Relaxed structures from a DFT study of randomly placed Rh atoms on Si sites in RhSi (Pnma); 3.0 per 100 lattice sites, or 6% of the Si sites

They can include metastable forms, forms that only their symmetry keeps from distorting, and reference structures, such as a clean host or a free molecule. Many lattices were held, and may come from another functional. Learned potentials proposed many of the starting structures, and made any amorphous part.

A periodic cell (106 Rh and 94 Si atoms), relaxed in PBEsol with the lattice free:
200
Lattice="-5.628 11.9256 -0.0637 -11.1562 -5.8837 -6.3993 -5.6497 -3.0588 13.0322" pbc="T T T"
Si -15.072 2.295 -6.085
Rh -11.118 -2.154 -5.164
Rh -11.13 -5.267 -5.128
Rh -13.929 -2.071 -4.609
Rh -13.994 6.635 -4.547
Rh -13.977 3.602 -4.28
Rh -13.931 0.768 -4.233
Si -12.16 -3.704 -3.698
Si -12.283 8.177 -3.658
Si -12.14 -0.7 -3.568
Si -17.847 5.202 -3.593
Si -12.266 5.196 -3.54
Si -12.217 2.244 -3.439
Si -10.17 6.743 -2.95
Si -10.137 -5.22 -2.872
Si -10.108 -2.22 -2.888
Si -10.089 0.77 -2.827
Si -15.776 3.725 -2.776
Si -15.728 0.728 -2.703
Si -10.172 3.777 -2.687
Rh -13.897 -3.663 -2.195
Rh -13.927 -0.804 -2.06
Rh -8.397 -3.717 -1.896
Rh -8.377 -0.751 -1.895
Rh -14.034 5.266 -1.884
Rh -8.404 5.425 -1.868
Rh -14.011 2.217 -1.759
Rh -8.398 2.215 -1.812
Rh -11.263 8.242 -1.356
Rh -11.162 -3.69 -1.304
Rh -11.168 -0.77 -1.279
Rh -5.615 -0.736 -1.302
Rh -5.597 2.288 -1.276
Rh -16.841 5.297 -1.292
Rh -11.223 5.325 -1.251
Rh -5.611 5.32 -1.309
Rh -11.225 2.203 -1.223
Rh -16.84 2.258 -1.199
Si -7.37 9.646 -0.453
Si -1.759 0.732 -0.354
Si -7.35 3.863 -0.35
Si -12.94 -5.003 -0.263
Si -12.941 -2.263 -0.294
Si -7.347 -2.222 -0.296
Si -13.013 0.582 -0.251
Si -7.338 0.754 -0.295
Si -12.953 3.763 -0.296
Si -18.586 3.864 -0.298
Si -12.984 6.761 -0.314
Rh -7.49 7.202 -0.068
Rh -14.792 -3.653 0.285
Rh -14.828 -0.966 0.343
Si -3.851 -0.833 0.324
Si -3.77 5.41 0.273
Si -9.569 8.078 0.299
Si -9.451 -3.715 0.39
Si -9.436 -0.753 0.385
Si -15.042 2.181 0.417
Si -9.437 2.243 0.389
Si -3.824 2.242 0.356
Si -15.071 5.257 0.352
Si -9.366 5.397 0.364
Rh -11.179 0.702 1.333
Rh -5.582 0.747 1.319
Rh -16.796 3.806 1.326
Rh -11.178 3.766 1.328
Rh -5.584 3.757 1.313
Rh -11.179 -5.173 1.401
Rh -11.178 -2.255 1.379
Rh -5.594 -2.271 1.356
Rh -16.771 0.764 1.353
Rh -11.253 6.707 1.36
Rh -5.681 9.429 1.364
Rh -16.767 -2.323 1.549
Rh -5.515 6.586 1.478
Rh -8.449 9.54 1.848
Rh -2.787 0.611 1.851
Rh -14.002 3.789 1.921
Rh -8.411 3.753 1.93
Rh -19.604 3.864 1.902
Rh -8.374 -2.234 1.989
Rh -8.386 0.745 1.972
Rh -13.962 0.787 2.045
Rh -14.028 6.733 1.955
Rh -13.949 -5.213 2.211
Rh -13.969 -2.321 2.311
Rh -8.498 6.609 2.266
Si -17.836 2.27 2.814
Si -17.826 -0.718 2.91
Si -6.638 -0.729 2.924
Si -12.248 2.238 2.859
Si -6.676 2.257 2.881
Si -12.302 5.214 2.938
Si -12.285 8.212 2.925
Si -12.222 -3.726 3.048
Si -12.265 -0.748 2.954
Si -6.713 5.161 2.98
Si -17.878 5.251 2.958
Si -6.733 8.071 2.971
Si -4.538 3.695 3.53
Si -4.555 -2.21 3.625
Si -10.177 0.727 3.61
Si -15.741 0.786 3.606
Si -4.545 0.789 3.553
Si -10.189 3.714 3.571
Si -15.794 3.753 3.573
Si -10.155 -5.226 3.7
Si -10.142 -2.23 3.661
Si -10.267 6.689 3.723
Si -15.722 -5.183 3.783
Si -15.756 -2.206 3.818
Rh -19.61 2.356 4.27
Rh -14.073 2.35 4.378
Rh -8.429 -3.723 4.627
Rh -13.995 -0.71 4.622
Rh -8.404 -0.716 4.602
Rh -2.823 -0.679 4.551
Rh -8.455 2.198 4.58
Rh -8.514 5.075 4.622
Rh -14.075 5.204 4.593
Rh -8.493 8.272 4.58
Rh -14.016 -6.745 4.719
Rh -13.993 -3.726 4.768
Rh -11.234 2.255 5.102
Rh -5.701 2.26 5.107
Rh -11.221 -0.767 5.199
Rh -5.615 -0.673 5.194
Rh -16.782 -0.593 5.202
Rh -16.872 2.279 5.17
Rh -5.732 5.126 5.177
Rh -16.871 5.193 5.2
Rh -11.317 5.159 5.209
Rh -11.282 8.254 5.185
Rh -16.825 -6.717 5.298
Rh -16.827 -3.731 5.314
Rh -11.219 -3.726 5.27
Si -13.026 3.566 6.142
Si -13.035 6.698 6.138
Si -7.44 6.663 6.092
Si -7.384 -2.201 6.193
Si -18.536 0.701 6.21
Si -7.336 0.769 6.211
Si -18.721 3.495 6.212
Si -7.377 3.66 6.226
Si -12.974 -5.259 6.271
Si -12.949 -2.126 6.257
Rh -18.779 -1.893 6.403
Rh -13.193 0.984 6.439
Rh -20.52 1.763 6.634
Si -3.858 -0.595 6.837
Si -15.178 2.063 6.843
Si -9.514 2.163 6.829
Si -9.536 5.12 6.835
Si -9.501 8.205 6.807
Si -9.476 -3.729 6.908
Si -9.477 -0.734 6.863
Si -14.984 -0.617 6.927
Si -15.111 5.117 6.858
Si -15.057 -6.844 6.965
Si -15.029 -3.712 6.954
Rh -11.261 6.686 7.744
Rh -5.617 -2.211 7.819
Rh -16.859 3.583 7.829
Rh -11.26 3.604 7.8
Rh -11.22 -5.273 7.881
Rh -11.199 -2.215 7.892
Rh -16.847 0.634 7.922
Rh -5.595 0.706 7.913
Rh -16.705 -2.222 7.984
Rh -11.131 0.699 7.974
Rh -8.447 6.645 8.282
Rh -14.054 3.554 8.396
Rh -8.449 3.646 8.439
Rh -14.067 6.684 8.355
Rh -14.001 -5.266 8.51
Rh -13.968 -2.217 8.526
Rh -8.427 -2.209 8.469
Rh -8.381 0.735 8.479
Rh -14.072 0.682 8.867
Si -12.304 5.167 9.31
Si -12.359 8.185 9.304
Si -12.278 -3.756 9.446
Si -6.688 -0.773 9.44
Si -12.276 -0.749 9.534
Si -12.301 2.194 9.503
Si -6.685 2.191 9.487
Si -10.214 6.761 9.938
Si -4.591 -2.257 10.042
Si -10.225 -5.269 10.105
Si -10.199 3.738 10.113
Si -10.201 -2.264 10.157
Si -10.161 0.743 10.194
Rh -14.12 5.262 10.797
Rh -8.47 5.386 10.8
Rh -8.462 2.226 11.035
Rh -8.51 -3.779 11.074
Rh -8.448 -0.823 11.099
Rh -11.392 8.204 11.496
Rh -11.214 5.358 11.567
Si -7.413 0.748 12.633

A periodic cell (106 Rh and 94 Si atoms), relaxed in PBEsol with the lattice free:
200
Lattice="11.1589 0.0675 6.452 5.641 -0.0759 -13.0098 0.0333 14.8977 0.1043" pbc="T T T"
Rh 5.66 0.636 -11.729
Rh 5.681 9.556 -11.704
Rh 5.698 12.558 -11.682
Rh 5.678 3.651 -11.643
Rh 5.656 6.609 -11.631
Rh 8.462 0.633 -11.112
Rh 8.485 9.545 -11.119
Rh 8.506 12.597 -11.081
Rh 8.451 3.691 -11.017
Rh 8.436 6.636 -11.02
Si 4.614 11.06 -10.176
Si 10.277 11.082 -10.167
Si 4.619 2.107 -10.14
Si 10.193 2.182 -10.149
Si 4.599 8.105 -10.057
Si 4.615 14.031 -10.065
Si 4.627 5.111 -10.037
Si 10.17 5.141 -10.034
Si 10.176 8.134 -10.041
Si 10.208 14.067 -10.037
Si 6.69 0.543 -9.487
Si 6.712 9.582 -9.461
Si 6.742 12.492 -9.435
Si 6.675 3.596 -9.294
Si 6.698 6.643 -9.333
Rh 8.379 1.984 -8.664
Rh 8.496 11.03 -8.718
Rh 8.406 5.171 -8.439
Rh 8.409 8.174 -8.383
Rh 8.446 13.966 -8.331
Rh 5.576 1.911 -7.947
Rh 11.214 2.095 -7.907
Rh 5.538 11.017 -7.945
Rh 5.634 5.202 -7.8
Rh 11.164 5.157 -7.78
Rh 5.611 8.176 -7.801
Rh 11.162 8.204 -7.784
Rh 11.256 11.124 -7.833
Rh 5.666 13.88 -7.835
Rh 11.209 14.052 -7.783
Si 15.037 0.708 -6.905
Si 9.444 0.759 -6.911
Si 15.063 9.641 -6.866
Si 15.069 12.605 -6.86
Si 15.062 3.69 -6.818
Si 3.919 6.612 -6.8
Si 9.447 6.615 -6.826
Si 15.046 6.673 -6.83
Si 3.793 9.79 -6.781
Si 9.349 9.825 -6.829
Si 9.548 12.514 -6.772
Rh 3.766 3.407 -6.691
Si 3.942 12.579 -6.732
Rh 3.691 0.464 -6.64
Rh 9.205 3.379 -6.616
Rh 7.484 11.621 -6.385
Si 7.198 2.37 -6.253
Si 12.923 2.254 -6.205
Si 12.937 8.153 -6.165
Si 12.988 11.16 -6.176
Si 12.966 14.165 -6.158
Si 7.446 5.024 -6.149
Si 12.95 5.161 -6.141
Si 7.359 8.246 -6.123
Si 7.378 14.171 -6.053
Rh 11.225 0.786 -5.214
Rh 11.231 6.665 -5.185
Rh 5.617 9.692 -5.167
Rh 11.2 9.741 -5.23
Rh 11.301 3.719 -5.06
Rh 5.692 6.653 -5.149
Rh 11.261 12.709 -5.149
Rh 5.718 0.939 -5.044
Rh 5.69 3.785 -4.958
Rh 5.602 12.929 -5.009
Rh 14.011 0.719 -4.682
Rh 8.472 0.906 -4.653
Rh 14.069 3.68 -4.558
Rh 2.914 6.639 -4.559
Rh 8.446 6.66 -4.606
Rh 14.027 6.662 -4.574
Rh 14.03 9.602 -4.639
Rh 8.381 9.818 -4.604
Rh 14.049 12.676 -4.639
Rh 2.83 9.597 -4.49
Rh 2.819 3.785 -4.27
Rh 2.861 12.931 -4.317
Rh 8.468 12.852 -4.291
Rh 2.781 0.924 -4.246
Rh 8.466 3.816 -4.192
Si 10.14 8.232 -3.709
Si 4.575 8.198 -3.619
Si 4.524 11.24 -3.644
Si 10.112 11.214 -3.596
Si 10.177 2.264 -3.523
Si 4.578 5.262 -3.457
Si 10.212 5.253 -3.512
Si 10.182 14.211 -3.508
Si 4.558 2.313 -3.44
Si 4.576 14.329 -3.411
Si 12.253 9.687 -3.018
Si 12.253 0.691 -2.944
Si 6.715 0.809 -2.87
Si 6.687 6.748 -2.906
Si 12.279 6.71 -2.885
Si 6.616 9.764 -2.948
Si 12.266 12.627 -2.931
Si 12.339 3.696 -2.839
Si 6.642 12.721 -2.799
Si 6.691 3.804 -2.707
Rh 13.989 2.049 -2.157
Rh 8.353 8.342 -2.191
Rh 13.972 11.08 -2.242
Rh 14.024 5.285 -1.991
Rh 14.001 13.963 -2.046
Rh 8.409 2.211 -1.854
Rh 8.436 5.376 -1.887
Rh 2.796 8.181 -1.922
Rh 14.014 8.239 -1.923
Rh 2.808 11.158 -1.921
Rh 8.357 11.203 -1.874
Rh 2.777 2.296 -1.778
Rh 2.797 5.265 -1.826
Rh 2.806 14.173 -1.771
Rh 8.426 14.168 -1.784
Rh 11.231 8.292 -1.448
Rh 11.124 11.16 -1.397
Rh 11.21 2.202 -1.289
Rh 11.238 5.195 -1.301
Rh 5.58 8.233 -1.321
Rh 5.591 11.179 -1.283
Rh 5.603 2.276 -1.226
Rh 5.619 5.313 -1.213
Rh 11.215 14.096 -1.249
Rh 5.625 14.199 -1.194
Si 9.455 9.579 -0.379
Si 9.473 0.747 -0.311
Si 3.851 0.753 -0.314
Si 3.875 3.775 -0.259
Si 9.479 3.838 -0.332
Si 3.857 6.748 -0.275
Si 3.865 9.676 -0.337
Si 3.887 12.65 -0.306
Si 9.508 12.622 -0.26
Rh 9.295 7.058 -0.106
Rh 13.184 11.441 0.203
Si 13.049 2.211 0.305
Si 13.082 5.056 0.291
Si 7.299 8.093 0.35
Si 1.756 8.159 0.34
Si 12.956 8.235 0.289
Si 1.759 2.263 0.407
Si 7.387 2.307 0.372
Si 1.751 5.232 0.4
Si 7.457 5.413 0.386
Si 7.376 11.148 0.376
Si 1.781 11.155 0.359
Si 1.793 14.156 0.408
Si 7.408 14.192 0.441
Si 12.946 14.24 0.4
Rh 5.625 0.773 1.311
Rh 11.206 0.86 1.334
Rh 11.223 3.78 1.349
Rh 11.208 9.545 1.317
Rh 5.639 9.631 1.318
Rh 5.654 12.687 1.347
Rh 5.634 3.792 1.36
Rh 11.361 6.639 1.363
Rh 5.567 6.715 1.398
Rh 11.224 12.841 1.438
Rh 8.402 0.804 1.939
Rh 8.409 9.602 1.919
Rh 8.394 3.801 1.955
Rh 8.43 12.649 1.963
Rh 8.311 6.679 2.274
Si 10.186 11.161 2.83
Si 10.115 2.32 2.913
Si 10.118 5.271 2.939
Si 10.124 8.121 2.9
Si 10.145 14.225 2.982
Si 6.623 0.756 3.553
Si 6.611 3.76 3.631
Si 12.267 6.74 3.567
Si 6.664 9.695 3.594
Si 12.221 9.718 3.564
Si 6.67 12.68 3.612
Si 12.161 0.837 3.652
Si 12.183 3.806 3.654
Si 12.229 12.721 3.653
Si 6.553 6.725 3.755
Rh 8.408 11.2 4.541
Rh 8.356 2.285 4.56
Rh 8.348 8.257 4.616
Rh 8.371 14.196 4.594
Rh 8.343 5.199 4.651
Rh 11.136 2.315 5.208
Rh 11.15 5.306 5.202
Rh 11.155 8.218 5.154
Rh 11.179 11.18 5.164
Rh 11.158 14.184 5.243

A periodic cell (106 Rh and 94 Si atoms), relaxed in PBEsol with the lattice free:
200
Lattice="5.5925 -8.9586 -6.5284 -11.245 -8.9709 -0.0343 -5.5799 5.8804 -12.9158" pbc="T T T"
Rh -5.623 -8.222 -18.197
Rh -11.215 -11.205 -18.114
Rh -5.519 -5.314 -18.028
Rh -8.406 -8.199 -17.573
Rh -8.416 -11.14 -17.491
Rh -2.758 -5.365 -17.497
Rh -2.793 -2.354 -17.466
Rh -8.438 -5.3 -17.186
Si -12.303 -9.779 -16.584
Si -6.708 -9.76 -16.597
Si -1.022 -3.848 -16.587
Si -6.683 -6.792 -16.498
Si -6.643 -3.844 -16.488
Si -10.21 -11.323 -15.884
Si -10.165 -8.311 -15.881
Si -4.602 -8.321 -15.927
Si -4.541 -5.416 -15.821
Si -10.213 -5.323 -15.758
Si -4.558 -2.354 -15.809
Rh -8.436 -12.804 -15.133
Rh -8.48 -9.888 -14.856
Rh -2.813 -6.957 -14.885
Rh -14.057 -6.694 -14.882
Rh -2.841 -3.964 -14.943
Rh -8.428 -0.788 -14.896
Rh -2.854 -0.731 -14.932
Rh -8.453 -6.93 -14.835
Rh -8.423 -3.782 -14.838
Rh -11.294 -9.76 -14.377
Rh -5.711 -9.836 -14.347
Rh -5.629 -6.896 -14.252
Rh 0.005 -6.912 -14.253
Rh -11.269 -6.809 -14.261
Rh -5.632 -3.883 -14.269
Rh -0.076 -3.89 -14.342
Rh -11.215 -3.788 -14.262
Rh -5.642 -0.805 -14.277
Rh -5.598 2.251 -14.243
Si -1.918 -2.351 -13.51
Si -13.004 -8.279 -13.362
Si -7.344 -11.401 -13.269
Si -7.408 -8.392 -13.269
Si -7.371 -5.355 -13.319
Si -1.719 -5.441 -13.325
Si -12.984 -5.191 -13.272
Si -13.047 -2.443 -13.279
Si -7.384 -2.313 -13.323
Si -7.35 0.702 -13.317
Si -7.316 3.653 -13.203
Rh -1.892 -8.765 -13.017
Si -3.972 -9.636 -12.756
Rh -9.303 -12.543 -12.691
Rh -14.869 -3.924 -12.693
Si -3.861 -3.881 -12.69
Si -3.88 -0.809 -12.674
Si -9.485 2.212 -12.654
Si -9.529 -9.986 -12.604
Si -3.755 -6.965 -12.616
Si -9.477 -6.852 -12.616
Si 1.843 -6.803 -12.603
Si -9.462 -3.833 -12.624
Si -9.489 -0.798 -12.632
Si -3.816 2.29 -12.603
Rh -0.211 -2.312 -12.015
Rh -5.493 -11.197 -11.705
Rh -11.219 -8.343 -11.703
Rh -11.188 -5.352 -11.669
Rh -5.583 -5.337 -11.663
Rh -11.229 -2.293 -11.68
Rh -5.632 -2.327 -11.708
Rh -5.57 0.673 -11.676
Rh -5.615 -8.265 -11.635
Rh 0.029 -5.277 -11.604
Rh 0.072 -8.105 -11.465
Rh -5.567 3.528 -11.514
Rh -2.734 -11.027 -11.186
Rh -2.874 -2.354 -11.165
Rh -2.8 -5.288 -11.061
Rh -8.428 -2.336 -11.099
Rh -2.749 0.635 -11.112
Rh -8.409 0.718 -11.076
Rh -8.397 -14.25 -10.975
Rh -8.418 -8.301 -11.041
Rh -8.392 -5.341 -11.049
Rh -8.154 -11.075 -10.877
Rh -13.953 -5.514 -10.856
Rh -2.816 -8.119 -10.701
Si -12.293 -3.831 -10.159
Si -0.959 -0.98 -10.182
Si -6.678 -0.821 -10.165
Si -6.688 -15.662 -10.072
Si -6.644 -12.728 -10.107
Si -12.229 -6.901 -10.06
Si -6.659 -6.79 -10.057
Si -6.673 -3.812 -10.123
Si -1.137 -3.712 -10.135
Si -6.554 -9.7 -9.995
Si -1.068 -9.656 -10.035
Si -1.057 -6.648 -9.953
Si -6.657 2.084 -9.976
Rh -10.334 -11.635 -9.775
Si -4.565 -14.232 -9.492
Si -4.507 -11.245 -9.459
Si -4.573 -2.328 -9.484
Si -10.182 -8.368 -9.383
Si -10.175 -5.318 -9.407
Si -4.572 -5.266 -9.4
Si -10.213 -2.34 -9.447
Si -4.483 0.674 -9.434
Si 1.045 -5.113 -9.31
Si -4.523 3.581 -9.272
Si -4.558 -8.257 -9.233
Si 1.028 -8.184 -9.235
Rh -2.839 -12.81 -8.796
Rh -8.51 -0.9 -8.673
Rh -2.802 -0.92 -8.71
Rh -8.436 -6.769 -8.452
Rh -8.43 -3.804 -8.458
Rh -8.407 -12.723 -8.368
Rh -2.804 -9.816 -8.404
Rh -8.396 -9.728 -8.399
Rh 2.74 -9.749 -8.378
Rh -2.859 -3.754 -8.421
Rh -2.768 2.112 -8.354
Rh 2.776 -6.656 -8.321
Rh -2.832 -6.64 -8.322
Rh -11.18 -9.953 -7.971
Rh -5.588 -0.821 -7.969
Rh -5.638 -15.69 -7.851
Rh -5.627 -12.752 -7.857
Rh -5.576 -9.823 -7.766
Rh -0.054 -9.719 -7.801
Rh -11.263 -6.767 -7.847
Rh -5.623 -6.724 -7.777
Rh -11.222 -3.816 -7.834
Rh -5.645 -3.742 -7.823
Rh -0.036 -6.687 -7.73
Rh -0.09 -3.788 -7.593
Si -1.791 -14.069 -6.983
Si -7.364 -2.204 -6.957
Si -7.322 -8.258 -6.872
Si -7.368 -5.259 -6.876
Si -1.791 -2.132 -6.879
Si -7.373 -14.19 -6.817
Si -7.378 -11.228 -6.844
Si -1.772 -8.283 -6.845
Si 3.833 -8.211 -6.815
Si -13.026 -5.252 -6.817
Si -1.79 -5.188 -6.767
Rh -1.957 -11.571 -6.668
Rh -1.895 0.354 -6.613
Si -3.874 -15.68 -6.219
Si -3.937 -12.595 -6.202
Si -9.51 -9.676 -6.23
Si -9.477 -6.749 -6.222
Si -9.432 -3.72 -6.168
Si -3.966 -0.521 -6.225
Si -3.743 -9.886 -6.136
Si 1.73 -9.722 -6.138
Si -3.834 -6.721 -6.118
Si 1.744 -6.696 -6.09
Si 1.723 -3.68 -6.109
Si -3.877 -3.64 -6.137
Rh -5.608 -14.146 -5.216
Rh -5.633 -11.224 -5.19
Rh -5.541 -8.25 -5.215
Rh -0.003 -8.235 -5.173
Rh -11.198 -5.248 -5.205
Rh -5.585 -5.215 -5.235
Rh -0.019 -2.083 -5.173
Rh -5.582 -2.037 -5.245
Rh -11.127 -8.165 -5.107
Rh -0.005 -5.207 -5.13
Rh -8.343 -8.208 -4.656
Rh -8.383 -5.292 -4.669
Rh -8.44 -11.172 -4.634
Rh -2.786 -8.253 -4.58
Rh -2.798 -5.172 -4.567
Rh -2.812 -2.066 -4.613
Rh 2.807 -5.161 -4.539
Rh -2.794 0.837 -4.215
Si -6.629 -3.673 -3.757
Si -6.61 -9.699 -3.669
Si -6.647 -6.725 -3.654
Si -6.708 -12.671 -3.608
Si -1.066 -6.718 -3.613
Si -1.066 -3.637 -3.631
Si -1.082 -0.665 -3.524
Si -4.57 -5.231 -2.975
Si -10.136 -8.211 -2.932
Si -4.557 -8.203 -2.939
Si 0.992 -5.146 -2.909
Si -4.559 -2.185 -2.942
Si 1.045 -2.141 -2.929
Rh -8.392 -9.666 -2.224
Rh -8.42 -6.749 -1.952
Rh -2.807 -3.686 -1.969
Rh -5.59 -3.764 -1.485
Rh -5.665 -6.714 -1.38
Rh -0.081 -0.693 -1.331
